Trigonal Hf2TiN2 from first principles

Hf2TiN2 was derived from Hf2ZrN2 (R-3m; itself a constructed crystal) by replacing Zr by Ti.

Structure relaxed by r2SCAN in our DFT code. Relaxed separately: the hybrid HSE06 (our DFT code).

Computing times, on virtual CPUs of a shared AMD EPYC server
Method | k-points | One run
r2SCAN (our DFT code) | 13×13×13 | 66 s on 1 CPU
OFR2 (VASP) | 13×13×13 | not given
r2SCAN+rVV10 (VASP) | 13×13×13 | not given
HSE12 (our DFT code) | 11×11×11 | 40 s on 8 CPUs
HSE06 (our DFT code) | 11×11×11 | 40 s on 8 CPUs
PBEsol+DMFT (w2dynamics) | 14×14×14 | not given
One run is the wall time to compute the 5-atom cell from scratch, at fixed geometry with those k-points, plus any analysis of its bands, orbitals and charges, which differs between methods. DMFT's k-points and times are for primitive cells, which can have fewer atoms, and one run covers its bands and all the iterations of its loop.

The plasma energy is the unscreened one, from the bands' slopes on the Fermi surface, which was sampled on a fine grid of its own, and not on the k-mesh. It is not the plasmon's energy, which is shifted by transitions between bands. Among metals that have been measured, Drude fits to optical data mostly come within 10% of such values for simple and noble metals. They are up to about 40% lower for transition metals and their compounds, and lower still for strongly correlated ones. The mean over directions is a root mean square. Spin-orbit coupling can matter with Hf: in tests on metals with 5d elements, it lowered the plasma energy by 5% typically and 17% at most. The resistivity is only the part that phonons cause in a perfect, ordered crystal, by the Boltzmann equation with harmonic phonons and no thermal expansion. In tests, half of 74 compounds measured 1.1 to 2 times r2SCAN's value, or 1.2 to 2.1 times PBEsol's, in part from their defects. A quarter measured more, carbides often several times as much, and a few about a third less than was computed. Spin-orbit coupling is left out, and can matter with Hf: in tests with Ta, W, Re, Ir and Pt, leaving it out put the resistivity 4 to 36% low. The mean over directions is the inverse of the mean conductivity, and is near a polycrystal's value. HSE06 tends to make a metal's bands too wide and its moments too large, so a GGA is often nearer to measurement.

The crystal is trigonal (R-3m). Its primitive cell in extended XYZ format, in Å:
5
Lattice="1.5745 2.7271 0 -1.5745 2.7271 0 0 -1.8181 7.5551" pbc="T T T"
N 0 1.818 1.197
N 0 1.818 6.358
Ti 0 0 0
Hf 0 0 5.063
Hf 0 3.636 2.492

At 0 K, r2SCAN finds no imaginary vibration in a supercell of 625 atoms.

Formation energy (eV/atom): r2SCAN gives −1.569, HSE06 gives −1.474
Volume per atom (Å³): r2SCAN gives 12.98, HSE06 gives 12.91
Resistivity from phonons at 300 K (mean over directions), in μΩ cm: r2SCAN gives 55.2
Drude plasma energy (mean over directions), in eV: r2SCAN gives 2.70

It has no band gap in r2SCAN, and the states at the Fermi level are mainly Hf d and Ti d. It has none in HSE12 or HSE06 either. PBEsol in our DFT code disagrees on the resistivity from phonons at 300 K (mean over directions), giving 72.8 μΩ cm. Dynamical mean-field theory (PBEsol+DMFT in w2dynamics; U = 4.6 eV and J = 0.57 eV on Ti d; a static U of 6 eV on N p) describes the paramagnet at 600 K. Such results depend on U and J, and some true Mott insulators stay metals. The paramagnet is a Fermi liquid. It has a mass enhancement of 1.1 and no large unscreened d moment.